Relaxed point defects in Sr2FeMnO6 (Fm-3m)

Each is one defect in a periodic cell, named by the atoms that it adds and removes. Nearby atoms may have rearranged, and its site needn't be the most stable one. Unless it was free, the lattice is the bulk crystal's, which may come from another functional.

One O vacancy (Fe6Mn6O35Sr12, net moment 44.7 μB), relaxed in r2SCAN+U:
59
Lattice="7.6951 -3.8475 3.8475 7.6951 3.8475 -3.8475 -3.8475 3.8475 7.6951" pbc="T T T"
O 7.853 3.845 -1.992
Sr 5.78 1.941 -1.941
Sr 9.626 1.857 -1.857
Mn 4 0.004 -0.004
O 5.744 0.009 -0.009
Fe 7.749 -0.001 0.001
O 9.659 -0.005 0.005
Mn 11.531 -0.001 0.001
O 13.427 -0.004 0.004
Fe 15.286 0 0
O 3.69 1.843 -0.002
O 7.698 1.938 -0.01
O 11.542 1.9 0.001
O 5.793 3.8 -0.047
Mn 7.713 3.837 0.005
O 3.702 0.004 1.833
Sr 5.768 5.697 1.842
Sr 5.78 -1.939 1.939
Sr 9.621 -1.858 1.858
O 7.682 -0.013 1.935
O 11.546 -0.006 1.916
Sr 5.791 1.945 1.95
Sr 9.626 1.936 1.943
O 7.7 3.847 1.886
O 3.848 3.852 1.939
Sr 1.921 2.005 1.998
O 7.847 -1.996 3.845
O 5.782 -0.053 3.802
Fe 3.84 -0.012 3.839
Mn 7.703 0.006 3.839
O 9.598 0.029 3.844
Fe 11.525 -0.004 3.839
O 0.001 1.909 3.843
O 7.688 1.878 3.84
O 3.853 1.961 3.848
O 5.762 3.818 3.841
O 4.005 5.839 3.85
O 1.914 0.007 3.877
O 11.54 1.952 3.861
Mn 3.866 3.843 3.858
O 1.945 3.895 3.895
Fe 7.687 3.856 3.859
O 9.63 3.893 3.901
O 7.692 -0.013 5.743
Sr 5.758 -1.907 5.785
O 3.84 0.008 5.817
Sr 1.944 1.898 5.75
Sr 5.779 1.905 5.759
Sr 9.606 1.911 5.754
O 7.694 3.847 5.795
O 3.851 3.858 5.757
O -0.158 3.849 5.852
Mn 3.856 0.009 7.689
O 5.75 0.004 7.666
Fe 7.678 0.008 7.699
O 3.834 1.913 7.708
O 7.699 1.932 7.701
O -0.146 2.014 7.691
O 4 0.003 9.691
